Relaxed point defects in Ge4SeS3 (P-1)

Each is one defect in a periodic cell, named by the atoms that it adds and removes. Nearby atoms may have rearranged, and its site needn't be the most stable one. Unless it was free, the lattice is the bulk crystal's, which may come from another functional.

Ru in place of one Ge atom (Ge31RuS24Se8, charge +4), relaxed in HSE06:
64
Lattice="-11.5448 -0.063 -0.0002 -3.5137 2.8246 -10.6598 -3.4232 -11.3331 -0.0014" pbc="T T T"
Ge -14.124 -1.748 -9.909
Ge -12.914 -7.2 -9.55
Ge -10.431 -4.478 -9.583
Ge -15.875 -4.8 -9.376
Ge -7.981 -1.871 -9.441
S -6.634 -5.555 -9.345
Ge -5.488 0.742 -9.31
Ge -11.541 1.217 -9.276
S -8.612 -8.179 -9.135
S -4.735 -2.353 -9.148
S -12.75 -4.88 -8.951
S -10.35 -2.15 -9.037
S -7.888 0.481 -8.987
Ru -6.321 -7.833 -8.918
S -13.922 1.048 -8.904
S -15.321 -7.784 -8.722
Ge -7.418 -4.98 -7.308
S -9.658 -5.281 -7.168
Se -13.373 -1.928 -7.218
Se -11.963 -7.897 -7.117
Ge -9.538 -7.601 -7.061
S -5.087 0.362 -6.954
S -10.87 0.676 -6.998
S -15.555 -4.922 -6.896
Se -7.435 -2.612 -6.898
Se -6.589 -7.351 -6.676
Ge -4.921 -2.049 -6.699
Ge -10.871 -1.693 -6.687
Ge -8.505 0.932 -6.697
Ge -13.24 -4.418 -6.56
Ge -2.765 0.619 -6.579
Ge -15.538 -7.17 -6.167
Ge -15.672 -9.55 -4.017
Ge -9.858 -9.522 -3.971
Ge -13.433 -6.858 -3.986
Ge -8.821 -1.127 -3.984
Ge -11.078 -3.814 -3.914
Ge -5.371 -3.737 -3.902
Ge -3.074 -1.055 -3.943
Ge -7.79 -6.761 -3.794
Se -12.111 -0.729 -3.765
S -13.291 -9.184 -3.691
Se -10.999 -6.344 -3.733
Se -5.278 -6.278 -3.669
S -2.969 -3.446 -3.673
Se -6.336 -0.689 -3.712
S -7.536 -9.157 -3.568
S -8.723 -3.526 -3.622
S -4.627 -9.192 -1.683
S -13.899 -6.397 -1.721
S -10.474 -9.124 -1.576
S -9.249 -0.664 -1.64
S -3.466 -0.703 -1.606
S -8.173 -6.333 -1.466
S -11.642 -3.475 -1.54
S -5.84 -3.491 -1.543
Ge -6.981 -9.652 -1.284
Ge -12.847 -9.604 -1.344
Ge -10.537 -6.753 -1.255
Ge -4.683 -6.833 -1.256
Ge -2.512 -3.891 -1.333
Ge -8.227 -3.85 -1.268
Ge -11.635 -1.036 -1.274
Ge -5.862 -1.088 -1.223

Ru in place of one Ge atom (Ge31RuS24Se8, charge +3, atomic moments summing to 0.9 μB), loosely relaxed in HSE06:
64
Lattice="-11.5448 -0.063 -0.0002 -3.5137 2.8246 -10.6598 -3.4232 -11.3331 -0.0014" pbc="T T T"
Ge -14.032 -1.699 -9.751
Ge -12.842 -7.205 -9.591
Ge -10.385 -4.477 -9.598
Ge -7.987 -1.814 -9.466
S -6.648 -5.567 -9.385
Ge -15.866 -4.772 -9.424
Ge -5.514 0.812 -9.305
Ge -11.576 1.187 -9.323
S -8.711 -8.138 -9.08
S -4.688 -2.323 -9.134
Ru -6.382 -7.855 -8.985
S -12.725 -4.865 -9.019
S -10.341 -2.138 -9.049
S -7.915 0.536 -8.979
S -15.403 -7.796 -8.885
S -13.955 1.007 -8.903
Ge -7.413 -4.999 -7.34
S -9.64 -5.265 -7.193
Se -12.108 -7.819 -7.146
Se -13.367 -1.944 -7.142
S -15.505 -4.961 -6.966
S -10.926 0.692 -7.022
Ge -9.598 -7.627 -6.894
Se -7.414 -2.637 -6.922
S -5.105 0.346 -6.934
Se -6.501 -7.316 -6.719
Ge -4.917 -2.062 -6.696
Ge -10.856 -1.673 -6.694
Ge -8.573 1.018 -6.69
Ge -13.193 -4.491 -6.621
Ge -2.805 0.659 -6.558
Ge -15.449 -7.27 -6.434
Ge -15.698 -9.545 -4.019
Ge -13.432 -6.804 -3.97
Ge -8.806 -1.15 -3.97
Ge -9.913 -9.515 -3.94
Ge -11.045 -3.829 -3.895
Ge -5.33 -3.789 -3.897
Ge -3.054 -1.082 -3.928
Ge -7.743 -6.761 -3.8
S -13.315 -9.181 -3.707
Se -10.953 -6.355 -3.706
Se -5.218 -6.322 -3.685
Se -12.106 -0.733 -3.733
Se -6.33 -0.698 -3.707
S -7.572 -9.158 -3.559
S -8.685 -3.54 -3.606
S -2.94 -3.466 -3.649
S -4.643 -9.207 -1.668
S -10.476 -9.148 -1.562
S -13.852 -6.411 -1.647
S -9.236 -0.682 -1.636
S -3.468 -0.696 -1.598
S -8.131 -6.348 -1.466
S -11.595 -3.487 -1.523
S -5.806 -3.518 -1.535
Ge -12.856 -9.605 -1.379
Ge -6.987 -9.646 -1.284
Ge -4.655 -6.839 -1.262
Ge -8.195 -3.881 -1.258
Ge -2.455 -3.913 -1.299
Ge -11.609 -1.066 -1.259
Ge -10.515 -6.757 -1.242
Ge -5.855 -1.115 -1.231
